Relaxed structures: amorphous SiO2/HfO2 with an oxide layer of 50% Mg and 50% Pm

Each slab has the added oxide between SiO2 below and HfO2 above. Learned potentials melted, quenched and relaxed it. DFT then relaxed only its middle, for up to 12 steps.

A slab (Hf24Mg4O106Pm4Si24), relaxed in r2SCAN:
162
Lattice="10.5 0 0 0 10.5 0 0 0 29" pbc="T T F"
O 1.267 0.123 5.386
O 0.49 7.967 5.491
O 6.557 0.323 5.58
O 2.345 2.781 5.558
O 9.202 10.196 5.627
O 3.813 0.568 5.698
O 9.549 5.747 5.879
Si 2.338 1.19 6.016
O 1.743 5.409 6.043
O 5.148 8.707 5.987
Si 0.176 9.542 5.958
O 7.135 4.186 6.204
Si 5.132 10.328 6.243
O 4.388 4.452 6.271
Si 0.481 6.482 6.276
O 7.004 6.656 6.3
Si 2.765 4.144 6.413
Si 7.849 10.387 6.511
Si 8.097 5.47 6.58
Si 6.256 7.944 6.918
Si 5.749 4.013 7.095
O 7.51 8.94 7.182
O 1.971 1.234 7.599
O 5.652 2.505 7.649
O 0.181 9.492 7.572
O 7.8 0.941 7.773
O 5.297 0.058 7.869
O 0.517 6.892 7.85
O 2.685 3.723 7.983
O 8.501 5.274 8.155
O 5.387 7.601 8.249
Si 6.307 1.23 8.42
O 5.978 4.854 8.485
Si 0.326 8.301 8.641
Si 2.272 2.344 8.729
O 0.794 2.428 9.332
Si 7.302 5.306 9.335
O 9.355 8.066 9.269
O 3.662 8.533 9.632
Mg 4.292 0.134 9.738
O 3.491 1.919 9.68
O 7.129 6.935 9.904
Si 5.165 7.757 9.879
O 1.168 8.636 9.939
O 6.111 1.194 9.969
Si 8.51 7.701 10.557
O 7.389 4.462 10.689
O 5.711 9.145 10.651
Si 0.215 2.394 10.824
Si 2.512 8.782 10.754
O 10.118 3.879 10.994
O 4.732 6.66 11.059
O 2.8 10.342 11.11
O 9.7 1.244 11.213
O 8.195 9.124 11.284
O 9.121 6.649 11.594
Pm 5.643 2.598 11.655
O 1.535 2.25 11.795
Si 6.738 9.513 11.893
O 2.628 7.851 12.037
Si 2.392 0.978 12.267
Hf 9.11 4.796 12.289
Si 3.761 6.731 12.423
O 6.676 0.51 12.466
O 7.914 3.02 12.748
O 2.974 5.325 12.662
O 3.796 1.554 12.812
O 6.593 8.429 13.063
O 1.367 0.031 13.153
Pm 8.957 0.904 13.266
O 0.266 4.783 13.476
O 4.523 7.23 13.77
O 5.566 3.39 13.889
Si 1.848 5.034 13.874
Si 7.144 3.442 14.149
O 7.893 4.886 14.345
Si 5.773 8.097 14.42
Mg 3.789 2.34 14.71
O 1.841 6.435 14.703
Si 1.19 0.207 14.792
O 2.335 3.753 14.753
O 0.073 1.401 14.903
O 7.615 2.274 15.143
O 8.154 10.1 15.12
O 5.404 9.496 15.174
O 2.621 0.684 15.274
O 6.657 7.214 15.427
O 0.662 9.337 15.488
Hf 6.675 0.674 15.906
Hf 8.143 6.021 16.028
O 9.715 7.203 16.1
Mg 3.872 10.061 16.193
O 4.826 1.465 16.27
Pm 0.613 3.176 16.34
Hf 1.323 7.364 16.328
Mg 9.314 9.136 16.271
O 9.32 4.573 16.923
O 3.083 8.366 16.881
O 1.544 5.58 17.336
O 2.193 2.019 17.641
O 7.098 1.145 17.738
O 9.989 1.655 17.834
O 7.182 5.56 17.76
O 8.444 8.755 18.119
O 1.003 8.538 18.25
O 4.931 9.786 18.413
Pm 4.338 1.901 18.54
O 4.866 4.04 18.702
Hf 3.17 8.62 18.85
Hf 8.963 4.949 18.87
Hf 8.472 1.452 19.087
O 0.052 3.71 19.144
O 4.982 7.319 19.066
Hf 6.58 8.733 19.148
Hf 1.074 1.623 19.218
Hf 1.545 5.167 19.262
Hf 5.84 5.546 19.291
O 10.23 6.419 19.378
Hf 10.015 8.578 19.462
O 2.524 0.018 19.654
O 10.079 0.096 19.735
O 7.867 3.391 19.695
O 2.432 3.329 19.817
O 2.517 6.888 19.792
O 7.553 6.891 19.832
O 7.46 10.358 19.894
O 1.062 1.658 21.395
O 6.308 1.663 21.4
O 1.053 5.162 21.399
O 6.305 5.157 21.385
O 1.055 8.652 21.401
O 6.308 8.653 21.394
O 3.586 1.656 21.594
O 8.835 1.66 21.588
O 3.579 5.157 21.587
O 8.832 5.16 21.598
O 3.583 8.655 21.588
O 8.834 8.661 21.601
Hf 2.469 3.406 21.878
Hf 7.718 3.41 21.879
Hf 2.465 6.907 21.882
Hf 7.721 6.909 21.879
Hf 2.471 10.406 21.88
Hf 7.721 10.41 21.884
Hf 5.054 1.657 22.983
Hf 10.305 1.659 22.977
Hf 5.056 5.156 22.97
Hf 10.303 5.159 22.986
Hf 5.054 8.654 22.976
Hf 10.306 8.658 22.988
O 6.347 6.903 23.347
O 1.098 3.41 23.351
O 3.907 3.408 23.404
O 6.348 3.413 23.351
O 9.157 3.407 23.408
O 1.097 6.909 23.36
O 3.907 6.907 23.403
O 9.156 6.91 23.413
O 1.099 10.409 23.351
O 3.908 10.405 23.407
O 6.347 10.406 23.352
O 9.159 10.415 23.412

A slab (Hf24Mg4O106Pm4Si24), relaxed in r2SCAN:
162
Lattice="10.5 0 0 0 10.5 0 0 0 29" pbc="T T F"
O 7.506 3.908 5.363
O 10.264 2.8 5.641
O 5.923 6.235 5.553
Si 8.931 3.667 6.149
Si 6.281 4.722 6.124
O 4.933 3.802 6.196
O 3.517 6.931 6.182
O 5.306 8.948 6.195
O 1.143 0.468 6.271
O 2.437 2.69 6.277
Si 5.055 7.336 6.419
O 4.754 1.205 6.489
O 9.44 5.187 6.459
Si 0.943 2.064 6.556
O 1.452 8.335 6.677
Si 3.985 2.627 6.826
O 1.377 5.684 7.002
Si 2.263 7.018 7.185
Si 4.836 10.209 7.153
Si 1.723 9.815 7.256
O 8.547 2.899 7.532
O 6.855 5.044 7.614
O 3.308 9.922 7.581
Si 10.419 5.594 7.681
O 5.298 7.05 8.006
O 0.447 2.175 8.126
O 3.798 2.827 8.43
O 10.167 6.987 8.457
O 5.816 10.239 8.459
Si 6.586 6.3 8.598
Si 9.658 3 8.711
O 7.691 7.498 8.663
O 1.031 9.946 8.677
O 2.628 7.058 8.766
O 10.247 4.505 8.863
Si 9.053 7.508 9.534
O 9.378 9.061 9.833
Si 3.894 2.329 9.93
Si 5.965 0.232 10.01
O 6.186 5.669 10.04
Si 0.421 9.421 10.054
O 2.674 1.313 10.212
O 5.376 1.731 10.157
O 9.212 2.697 10.231
Si 2.332 7.091 10.341
O 1.103 8.071 10.651
O 7.377 0.193 10.807
O 4.969 9.803 10.836
O 3.722 3.559 10.909
O 8.99 6.646 10.864
O 3.619 7.689 11.043
O 2.12 5.641 11.056
O 0.569 0.05 11.178
Si 1.712 1.135 11.499
Si 5.99 5.956 11.62
Si 4.759 8.525 11.741
O 0.83 2.466 11.817
Si 9.745 2.801 11.774
O 6.087 7.59 11.83
Si 3.195 4.714 11.863
O 4.551 5.517 12.242
Si 7.854 0.329 12.377
O 8.762 1.718 12.506
O 7.043 5.144 12.509
O 2.687 0.686 12.687
O 9.546 4.012 12.865
Pm 8.955 6.414 13.028
O 8.691 9.61 12.993
O 2.602 4.055 13.205
O 4.281 9.067 13.194
O 6.615 0.773 13.364
Si 2.956 9.971 13.737
Pm 7.145 3.212 13.825
O 1.683 9.037 13.929
O 10.095 7.575 14.604
Mg 10.368 2.903 14.665
O 3.134 6.11 14.679
O 6.273 7.486 14.663
O 0.353 1.046 14.795
Si 2.715 4.516 14.771
Hf 9.962 9.676 14.759
Pm 5.926 9.675 14.966
O 3.581 0.096 15.082
O 6.769 4.83 15.338
O 1.245 4.191 15.425
O 4.077 3.996 15.523
O 8.566 2.979 15.596
Hf 5.097 6.278 15.552
Pm 1.573 7.428 15.8
O 8.149 9.638 15.801
Mg 1.93 0.67 16.093
O 0.695 9.42 16.311
O 4.129 7.984 16.393
Hf 7.662 4.002 17.026
O 2.556 2.439 17.268
O 5.928 0.088 17.415
O 5.921 2.843 17.366
Mg 0.993 3.957 17.426
O 5.58 5.493 17.444
O 9.47 4.992 17.493
O 2.601 5.258 17.519
Hf 4.137 3.805 17.672
O 9.498 0.318 17.779
Hf 7.897 9.556 17.818
O 2.631 10.311 17.817
Hf 4.384 9.264 18.025
O 1.137 7.481 18.217
O 6.348 8.193 18.23
Mg 0.433 9.345 18.225
O 9.145 8.156 18.479
O 7.912 2.678 18.787
O 0.672 2.591 18.915
Hf 6.019 1.504 19.028
Hf 9.569 6.3 19.023
Hf 2.425 1.357 19.106
Hf 2.476 6.383 19.169
Hf 5.819 6.531 19.179
Hf 9.533 1.559 19.257
O 4.194 2.513 19.253
O 4.027 7.728 19.265
O 7.68 5.628 19.503
O 7.613 0.158 19.61
O 4.236 5.171 19.616
O 0.754 0.101 19.723
O 4.408 0.055 19.651
O 0.733 5.319 19.681
O 2.477 1.265 21.299
O 5.978 1.269 21.299
O 9.478 1.264 21.3
O 2.476 6.513 21.283
O 5.973 6.516 21.282
O 9.479 6.513 21.286
O 2.477 3.983 21.483
O 5.978 3.988 21.485
O 9.481 3.983 21.481
O 2.476 9.238 21.49
O 5.978 9.241 21.493
O 9.476 9.237 21.49
Hf 0.729 5.1 21.765
Hf 4.227 5.099 21.764
Hf 7.73 5.099 21.762
Hf 0.727 10.352 21.781
Hf 4.227 10.352 21.781
Hf 7.728 10.353 21.783
Hf 2.477 2.515 22.881
Hf 5.979 2.517 22.88
Hf 9.479 2.517 22.88
Hf 2.476 7.758 22.872
Hf 5.976 7.759 22.872
Hf 9.476 7.761 22.873
O 0.73 6.463 23.241
O 4.225 6.462 23.24
O 7.725 6.465 23.236
O 0.73 1.218 23.257
O 4.228 1.217 23.256
O 7.728 1.22 23.258
O 0.727 3.662 23.299
O 4.226 3.66 23.297
O 7.731 3.662 23.295
O 0.725 8.905 23.303
O 4.225 8.903 23.301
O 7.727 8.905 23.305

A slab (Hf24Mg4O106Pm4Si24), relaxed in r2SCAN:
162
Lattice="10.5 0 0 0 10.5 0 0 0 29" pbc="T T F"
O 0.204 5.249 5.431
O 2.096 7.242 5.564
O 9.776 2.42 5.686
O 7.091 1.838 5.832
O 10 7.893 5.787
O 7.37 8.236 5.769
O 4.869 7.239 5.9
O 8.949 10.359 5.895
Si 0.604 6.722 6.052
Si 8.625 1.405 6.318
Si 10.411 3.842 6.268
O 4.255 3.054 6.436
Si 3.409 7.758 6.409
Si 8.78 8.806 6.368
O 3.461 9.398 6.434
Si 6.324 7.329 6.622
Si 5.748 2.313 6.719
O 7.015 5.874 6.811
O 1.421 3.504 6.851
O 5.224 0.851 7.24
O 9.135 4.276 7.181
O 2.651 1.291 7.427
Si 2.862 2.906 7.358
Si 3.783 0.12 7.465
O 6.499 3.457 7.591
Si 7.624 4.631 7.635
O 0.657 6.54 7.669
O 3.221 7.095 7.887
O 8.755 1.414 7.961
O 8.639 8.682 8.017
O 6.136 8.044 8.086
Si 1.826 6.92 8.711
O 3.176 3.6 8.816
O 3.758 9.966 8.926
Si 7.291 8.768 8.976
O 7.843 4.937 9.199
O 7.026 10.352 9.224
Si 8.107 1.089 9.427
O 1.768 8.311 9.604
O 1.964 5.726 9.775
Si 2.304 4.185 10.081
O 7.573 2.473 10.163
O 7.515 7.715 10.168
Si 3 9.262 10.166
O 9.197 0.432 10.436
Si 7.238 4.075 10.4
O 5.636 4.29 10.358
O 0.913 3.486 10.592
O 2.457 0.032 11.015
O 3.939 8.373 11.172
O 3.24 4.038 11.383
Si 8.052 6.777 11.396
O 9.625 6.962 11.53
O 7.807 5.056 11.618
Si 4.757 4.483 11.695
Si 9.418 0.622 12.031
Si 0.54 3.101 12.145
O 9.668 2.233 12.216
O 4.655 6.019 12.161
O 0.354 10.337 12.426
Si 1.903 0.467 12.465
Si 3.979 7.448 12.529
O 7.166 7.376 12.585
O 1.725 2.074 12.656
O 5.487 3.474 12.714
O 8.42 0.03 13.091
Pm 0.25 7.93 13.094
O 0.364 4.272 13.242
O 2.47 7.303 13.16
O 2.66 10.331 13.692
O 4.803 7.972 13.867
Si 5.267 2.895 14.227
O 4.884 1.35 14.299
Pm 8.59 4.601 14.48
O 8.92 6.998 14.502
Hf 6.848 7.686 14.461
O 4.089 3.846 14.829
O 6.667 3.168 15.003
Mg 3.137 7.795 15.042
Pm 1.825 4.21 15.07
O 10.35 8.852 15.182
Pm 9.064 0.289 15.304
O 6.592 5.941 15.28
Hf 3.477 0.511 15.47
O 9.067 2.565 15.519
O 7.138 9.386 15.5
O 0.385 6.117 15.674
O 2.163 1.963 15.852
Mg 4.895 5.23 15.924
Si 9.858 7.44 15.939
O 3.052 6.059 15.968
O 2.771 9.315 16.112
Hf 7.563 2.852 16.922
O 8.599 4.599 16.966
O 8.53 7.519 16.969
O 5.053 0.398 17.073
O 7.817 0.791 17.266
O 0.066 0.657 17.361
O 1.008 4.144 17.415
O 5.949 4.251 17.367
O 5.728 7.663 17.355
O 0.338 7.803 17.395
Mg 7.213 6.037 17.518
Hf 6.618 9.538 17.451
Hf 1.753 6.237 17.648
Hf 1.568 2.126 17.833
Mg 1.515 9.412 17.768
O 2.533 0.429 18.45
O 3.418 2.747 18.428
O 2.668 7.922 18.426
O 3.456 5.586 18.552
O 8.509 2.676 18.77
Hf 9.681 4.368 18.826
Hf 9.335 0.68 18.93
Hf 4.372 0.865 18.947
O 8.16 9.389 18.881
Hf 4.781 4.148 18.995
Hf 4.487 7.49 18.96
Hf 9.466 7.774 18.964
O 8.499 5.981 19.134
O 5.373 9.481 19.308
O 0.389 2.416 19.442
O 0.537 5.978 19.357
O 0.202 9.48 19.449
O 5.722 2.346 19.462
O 5.763 5.946 19.494
O 4.455 0.696 21.079
O 9.707 0.697 21.078
O 4.455 4.196 21.08
O 9.706 4.195 21.075
O 4.456 7.695 21.077
O 9.705 7.702 21.077
O 1.734 0.7 21.272
O 6.984 0.694 21.277
O 1.734 4.199 21.274
O 6.982 4.193 21.274
O 1.733 7.701 21.269
O 6.983 7.697 21.275
Hf 0.62 2.449 21.56
Hf 5.869 2.443 21.564
Hf 5.87 5.945 21.562
Hf 0.62 5.951 21.557
Hf 5.869 9.446 21.563
Hf 0.617 9.45 21.558
Hf 3.203 0.697 22.664
Hf 8.457 0.695 22.666
Hf 3.206 4.198 22.665
Hf 8.456 4.194 22.661
Hf 3.203 7.699 22.66
Hf 8.456 7.698 22.663
O 4.5 2.446 23.037
O 9.751 2.449 23.034
O 4.502 5.95 23.037
O 9.752 5.95 23.031
O 4.494 9.446 23.031
O 9.747 9.45 23.033
O 2.058 2.45 23.089
O 7.309 2.446 23.091
O 7.311 5.945 23.086
O 2.06 5.951 23.084
O 2.053 9.45 23.088
O 7.305 9.446 23.096

A slab (Hf24Mg4O106Pm4Si24), relaxed in r2SCAN:
162
Lattice="10.5 0 0 0 10.5 0 0 0 29" pbc="T T F"
O 7.592 0.254 5.41
O 5.003 0.852 5.401
O 8.409 8.034 5.415
O 10.147 10.115 5.636
O 2.281 0.068 5.687
O 7.334 5.437 5.787
O 4.732 4.597 5.85
Si 8.635 9.6 5.938
O 6.743 2.852 5.956
Si 6.46 1.243 6.07
O 2.041 4.934 6.124
Si 3.574 0.929 6.199
O 3.147 2.494 6.154
O 9.927 5.965 6.22
Si 8.407 6.592 6.246
Si 6.264 4.363 6.405
Si 3.355 4.049 6.539
Si 0.918 10.482 6.585
Si 0.693 5.272 6.991
O 0.814 1.424 7.307
O 8.428 9.501 7.547
O 3.861 0.274 7.674
O 6.341 0.931 7.663
O 0.218 3.897 7.656
O 7.872 6.981 7.738
O 0.94 9.397 7.789
O 5.873 8.886 7.854
O 6.105 4.55 8.037
O 3.555 4.084 8.164
O 1.153 6.205 8.219
Si 7.405 8.448 8.242
Si 5.293 10.36 8.315
Si 0.314 2.493 8.397
O 9.287 2.164 8.79
Si 4.897 4.13 9.078
Si 0.501 9.419 9.358
O 1.283 2.546 9.71
Si 0.765 6.442 9.78
O 7.519 8.479 9.842
O 5.356 2.805 9.864
O 0.086 7.959 9.877
O 5.124 10.273 9.906
O 9.742 10.364 9.972
O 4.636 5.356 10.077
O 1.818 9.936 10.149
Si 9.04 1.376 10.173
O 10.252 5.431 10.429
O 2.213 6.542 10.539
O 7.523 1.244 10.654
O 4.513 7.794 10.836
Si 3.757 6.367 10.929
Si 6.463 2.581 11.098
O 7.419 3.841 11.216
Si 4.913 9.302 11.174
Si 0.99 2.458 11.297
O 9.914 2.027 11.415
Mg 8.673 5.206 11.441
Si 2.065 10.228 11.714
Pm 8.275 9.081 11.755
O 1.875 1.319 12.031
O 3.653 9.998 11.993
O 1.312 3.724 12.241
O 6.079 9.504 12.28
O 5.665 2.09 12.366
O 3.802 5.746 12.437
O 8.306 6.972 12.621
O 1.02 9.499 12.691
Mg 5.127 0.554 13.248
O 9.58 5.006 13.438
O 3.557 7.883 13.846
Si 3.657 6.262 13.932
Hf 0.849 4.353 13.989
Si 8.849 6.377 14.022
O 8.727 10.052 14.203
O 2.166 5.763 14.538
Pm 0.558 0.028 14.608
O 3.421 0.133 14.588
O 9.954 7.307 14.805
O 4.802 5.674 14.889
O 6.068 1.004 14.988
Si 3.359 9.039 14.968
O 0.857 2.53 15.106
O 7.69 6.105 15.154
Hf 7.896 0.653 15.575
O 8.86 2.353 15.575
O 1.853 8.873 15.58
Mg 1.228 7.019 15.885
O 10.327 4.654 15.955
O 4.586 8.73 15.985
Si 10.183 3.02 16.174
Hf 6.153 5.159 16.234
Pm 4.413 1.297 16.388
Pm 8.793 8.27 16.573
O 9.731 10.356 16.697
O 5.107 3.542 16.865
O 7.117 10.114 17.197
O 7.741 4.056 17.354
O 0.005 6.965 17.494
O 2.627 6.977 17.512
O 5.403 6.405 17.608
O 2.676 2.923 17.655
O 10.226 3.063 17.811
Hf 4.249 8.13 17.834
Hf 9.52 5.218 17.88
O 7.967 6.615 17.851
O 3.692 10.19 17.876
O 5.896 1.784 18.811
Hf 4.353 3.342 18.81
Mg 9.833 10.442 18.784
O 0.756 8.98 19.001
Hf 7.437 3.113 19.106
Hf 1.453 7.061 19.088
O 0.789 1.198 19.198
Hf 1.429 3.147 19.156
O 0.599 5.115 19.175
O 5.824 8.393 19.214
Hf 6.874 10.175 19.174
Hf 2.249 10.337 19.247
Hf 6.68 6.436 19.278
O 5.913 4.556 19.413
O 8.456 9.002 19.433
O 8.384 1.327 19.59
O 3.284 1.683 19.744
O 3.152 4.681 19.673
O 8.442 4.932 19.709
O 3.134 8.361 19.676
O 1.967 3.22 21.296
O 7.216 3.224 21.307
O 1.964 6.724 21.3
O 7.212 6.726 21.313
O 1.963 10.215 21.296
O 7.21 10.219 21.309
O 4.496 3.22 21.497
O 9.743 3.221 21.501
O 4.494 6.72 21.494
O 9.74 6.721 21.501
O 4.492 10.217 21.502
O 9.739 10.217 21.505
Hf 3.382 1.468 21.779
Hf 8.631 1.469 21.791
Hf 3.38 4.969 21.779
Hf 8.628 4.97 21.794
Hf 3.377 8.468 21.782
Hf 8.624 8.469 21.795
Hf 0.721 3.217 22.884
Hf 5.965 3.218 22.891
Hf 0.715 6.718 22.887
Hf 5.96 6.719 22.894
Hf 0.719 10.215 22.886
Hf 5.964 10.217 22.894
O 2.014 1.466 23.25
O 4.819 1.47 23.313
O 7.261 1.471 23.262
O 10.074 1.469 23.313
O 2.014 4.965 23.253
O 4.817 4.971 23.31
O 7.26 4.966 23.268
O 10.073 4.971 23.315
O 2.014 8.471 23.26
O 4.817 8.465 23.313
O 7.26 8.473 23.273
O 10.071 8.466 23.317

A slab (Hf24Mg4O106Pm4Si24), relaxed in r2SCAN:
162
Lattice="10.5 0 0 0 10.5 0 0 0 29" pbc="T T F"
O 1.678 7.81 5.368
O 2.26 10.498 5.601
O 1.025 2.388 5.811
O 9.948 6.637 5.833
O 1.518 5.007 5.866
O 4.038 8.484 6.02
O 7.526 5.428 6.139
Si 1.042 6.544 6.15
Si 2.509 8.99 6.126
Si 2.102 1.363 6.476
O 3.497 2.172 6.466
O 5.747 3.474 6.541
O 5.216 6.1 6.501
O 5.687 0.768 6.626
Si 0.705 3.779 6.585
O 9.637 4.157 6.559
Si 9.001 5.64 6.688
Si 6.244 4.941 6.987
Si 4.938 7.596 7.029
Si 4.978 2.168 7.08
O 6.199 8.6 7.301
O 1.365 6.654 7.749
O 2.074 9.091 7.679
Si 6.011 10.142 7.767
O 1.629 1.094 8.024
O 0.963 3.523 8.188
O 8.922 6.267 8.18
O 7.383 0.137 8.435
O 4.189 7.248 8.397
O 9.574 1.588 8.484
O 6.573 4.87 8.594
O 4.911 2.234 8.723
Si 1.471 7.997 8.674
Si 0.591 2.062 8.828
O 4.709 10.22 8.793
O 10.448 8.305 9.101
Si 8.236 1.189 9.303
Si 9.419 7.087 9.501
Si 4.532 1.039 9.747
O 7.497 2.566 9.66
Si 6.914 4.045 9.982
Si 3.96 7.438 9.982
O 2.36 7.814 10.046
O 8.166 8.009 10.078
O 0.615 1.935 10.428
O 3.157 1.409 10.527
O 8.646 0.234 10.572
O 10.219 6.285 10.608
O 4.87 8.562 10.654
O 4.336 6.128 10.811
O 5.571 0.65 10.933
O 5.578 3.842 10.87
O 7.938 4.779 11.025
Si 8.305 9.232 11.118
O 3.092 3.956 11.405
Si 4.476 4.768 11.651
Si 5.446 9.675 11.654
Si 2.967 2.407 11.828
Si 0.156 1.944 11.983
O 6.978 9.359 12.024
O 9.424 2.949 12.17
O 9.408 8.83 12.26
Si 8.601 4.341 12.474
Pm 0.575 6.986 12.558
O 10.401 0.545 12.734
O 1.573 2.368 12.681
O 3.996 1.929 12.949
O 4.58 9.711 12.986
O 4.871 4.771 13.216
O 9.654 5.362 13.199
O 2.595 6.428 13.219
O 7.499 4.083 13.645
Si 9.671 9.88 13.55
Mg 3.919 7.735 13.805
O 5.846 7.606 13.859
Mg 3.396 0.35 14.038
Pm 5.753 2.676 14.119
O 0.171 8.843 14.346
O 8.399 10.353 14.354
Mg 6.192 5.873 14.453
O 2.735 9.089 14.622
Pm 6.394 9.419 14.812
Pm 2.774 4.956 14.993
Mg 9.475 5.333 15.167
O 4.882 0.725 15.261
Si 1.365 9.345 15.421
O 1.13 0.466 15.482
O 0.767 6.025 15.536
O 4.351 3.345 15.615
O 7.782 6.201 15.579
O 4.46 6.291 15.633
O 1.358 8.543 16.847
Hf 4.158 1.77 16.896
O 2.239 2.79 16.976
O 6.637 9.899 17.093
O 9.534 2.292 17.219
O 9.625 4.943 17.235
O 6.262 2.079 17.25
Hf 0.851 1.209 17.435
O 6.161 4.815 17.358
O 9.658 10.319 17.378
O 2.792 0.311 17.467
O 2.632 5.482 17.459
Hf 7.855 6.065 17.541
Hf 0.72 6.451 17.547
Hf 4.613 6.217 17.613
Hf 7.966 0.981 17.709
O 9.324 7.434 17.867
O 4.126 8.114 18.047
O 6.42 7.239 18.299
Hf 2.617 9.243 18.742
O 4.252 2.649 18.756
Hf 9.626 3.616 18.846
Hf 2.517 3.832 18.794
Hf 5.967 9.111 18.791
Hf 6.142 3.497 18.87
Hf 9.878 9.034 18.881
O 0.881 2.558 19.071
O 1.082 7.824 19.137
O 7.904 2.372 19.195
O 0.783 5.084 19.25
O 0.901 10.43 19.243
O 7.922 4.934 19.311
O 4.392 5.079 19.335
O 7.885 10.077 19.301
O 4.419 10.247 19.374
O 2.635 3.874 20.972
O 6.138 3.874 20.973
O 9.638 3.875 20.975
O 2.637 9.124 20.961
O 6.135 9.126 20.961
O 9.638 9.129 20.959
O 2.636 1.15 21.155
O 6.137 1.15 21.159
O 9.637 1.155 21.157
O 2.637 6.398 21.166
O 6.138 6.398 21.165
O 9.637 6.401 21.155
Hf 0.886 0.035 21.443
Hf 4.385 0.034 21.441
Hf 7.887 0.037 21.442
Hf 0.886 5.283 21.456
Hf 4.387 5.284 21.457
Hf 7.888 5.283 21.457
Hf 2.637 7.872 22.548
Hf 6.138 7.873 22.547
Hf 9.638 7.871 22.542
Hf 2.637 2.616 22.551
Hf 6.137 2.616 22.553
Hf 9.637 2.617 22.555
O 0.888 3.909 22.928
O 4.386 3.909 22.926
O 7.886 3.909 22.929
O 0.886 9.162 22.913
O 4.385 9.163 22.915
O 7.883 9.162 22.911
O 0.887 1.467 22.974
O 4.385 1.467 22.971
O 7.887 1.467 22.975
O 0.882 6.722 22.977
O 4.387 6.722 22.98
O 7.891 6.723 22.977

A slab (Hf24Mg4O106Pm4Si24), relaxed in r2SCAN:
162
Lattice="10.5 0 0 0 10.5 0 0 0 29" pbc="T T F"
O 0.426 2.668 5.335
O 5.72 2.302 5.4
O 3.056 2.138 5.458
O 8.345 2.953 5.488
O 6.562 4.777 5.966
Si 6.883 3.196 6.096
Si 4.426 1.811 6.248
Si 9.728 3.36 6.196
Si 1.737 2.535 6.291
O 10.031 4.957 6.321
O 4.343 6.039 6.29
O 3.531 8.483 6.369
O 1.696 6.511 6.469
O 4.562 0.267 6.625
Si 3.181 6.99 6.87
Si 5.746 5.693 7.015
O 1.871 3.975 7.06
Si 0.891 5.282 7.161
O 1.403 1.349 7.367
O 6.633 6.939 7.503
Si 4.098 9.515 7.492
O 4.299 2.592 7.672
O 6.863 2.815 7.69
O 9.836 2.84 7.75
O 9.449 0.381 8.225
Si 0.095 1.511 8.323
O 5.412 4.876 8.376
O 5.341 8.984 8.381
Si 5.512 3.273 8.491
O 3.284 7.019 8.505
O 7.892 8.933 8.553
O 2.936 9.624 8.643
O 0.522 5.616 8.7
Si 6.588 8.017 8.707
Si 2.549 8.227 9.407
Si 8.574 10.145 9.357
O 0.953 7.909 9.522
O 0.551 1.66 9.858
O 7.398 0.599 10
O 5.417 2.877 9.999
Si 0.346 6.449 10.023
O 9.238 6.232 10.348
O 6.553 7.736 10.38
O 9.56 9.709 10.596
O 9.892 3.706 10.906
O 3.111 8.296 10.922
Si 0.655 2.725 11.062
O 7.357 4.309 11.114
O 1.146 5.809 11.248
O 2.175 3.168 11.297
Si 8.861 4.922 11.276
Si 5.955 3.508 11.388
Si 7.075 0.826 11.586
Mg 2.824 4.955 11.806
Si 6.876 8.237 11.938
O 4.825 4.462 12.003
O 6.107 2.027 12.121
Si 9.833 9.053 12.054
O 8.483 1.364 12.168
O 0.73 8.199 12.161
O 6.576 9.878 12.153
O 8.501 8.155 12.323
Si 2.461 8.141 12.414
O 0.493 1.943 12.554
O 9.112 5.393 12.79
O 2.79 6.667 13.001
Mg 2.483 2.28 13.1
O 6.062 7.514 13.139
Si 9.668 1.218 13.22
Mg 0.508 6.361 13.193
O 10.048 10.149 13.251
O 2.906 9.271 13.44
O 2.772 4.154 13.789
Pm 4.857 5.41 14.128
O 6.893 4.272 14.321
O 0.375 4.717 14.396
O 9.297 1.914 14.613
Hf 8.843 4.359 14.602
O 2.943 1.297 14.766
O 0.58 7.904 14.769
Si 1.811 4.525 15.073
Pm 6.101 8.647 15.289
O 8.254 9.317 15.399
O 4.614 3.371 15.521
Pm 2.275 9.512 15.555
O 8.768 6.163 15.682
Si 3.349 2.417 15.874
O 2.19 5.83 15.906
Mg 6.502 3.31 15.978
Hf 9.647 8.031 15.972
O 1.938 3.24 16.069
O 5.391 6.647 16.067
O 8.68 3.603 16.436
O 4.465 9.862 16.379
Pm 8.754 0.842 16.77
O 10.466 9.634 17.141
O 6.696 1.804 17.194
O 3.667 1.825 17.365
O 2.555 7.991 17.374
O 6.757 4.435 17.609
Hf 8.745 5.348 17.618
O 6.875 9.738 17.566
O 0.168 4.587 17.747
Hf 5.263 0.548 17.836
O 10.178 7.08 17.823
O 3.548 4.884 17.93
Hf 5.351 5.847 17.939
Hf 1.721 5.935 17.928
O 7.406 6.884 18.198
O 8.89 2.025 18.852
O 1.704 2.126 19.084
Hf 3.418 3.187 19.145
O 5.035 7.394 19.121
Hf 6.899 8.538 19.137
Hf 0.167 8.698 19.053
Hf 6.983 3.079 19.156
Hf 0.083 3.17 19.212
Hf 3.287 8.491 19.161
O 5.234 2.033 19.349
O 5.095 9.843 19.518
O 8.663 4.533 19.569
O 1.712 7.236 19.554
O 8.779 9.357 19.552
O 1.771 9.839 19.566
O 5.373 4.55 19.674
O 1.77 4.578 19.667
O 3.487 3.367 21.262
O 6.995 3.364 21.266
O 10.485 3.366 21.265
O 3.486 8.619 21.256
O 6.99 8.613 21.257
O 10.484 8.618 21.255
O 6.988 0.641 21.447
O 10.484 0.645 21.449
O 3.489 0.645 21.451
O 3.484 5.891 21.459
O 6.987 5.891 21.458
O 10.483 5.892 21.457
Hf 1.732 4.777 21.748
Hf 5.235 4.779 21.749
Hf 1.734 10.03 21.735
Hf 5.237 10.028 21.739
Hf 8.736 10.024 21.735
Hf 8.735 4.774 21.752
Hf 3.487 2.113 22.844
Hf 6.988 2.107 22.845
Hf 10.484 2.11 22.845
Hf 3.483 7.367 22.842
Hf 6.986 7.364 22.844
Hf 10.483 7.366 22.841
O 1.737 3.404 23.219
O 5.235 3.405 23.219
O 8.736 3.401 23.227
O 1.732 8.658 23.208
O 5.231 8.659 23.214
O 8.735 8.656 23.213
O 1.735 0.963 23.264
O 5.24 0.963 23.267
O 8.734 0.958 23.265
O 1.732 6.217 23.272
O 5.235 6.219 23.271
O 8.733 6.215 23.275
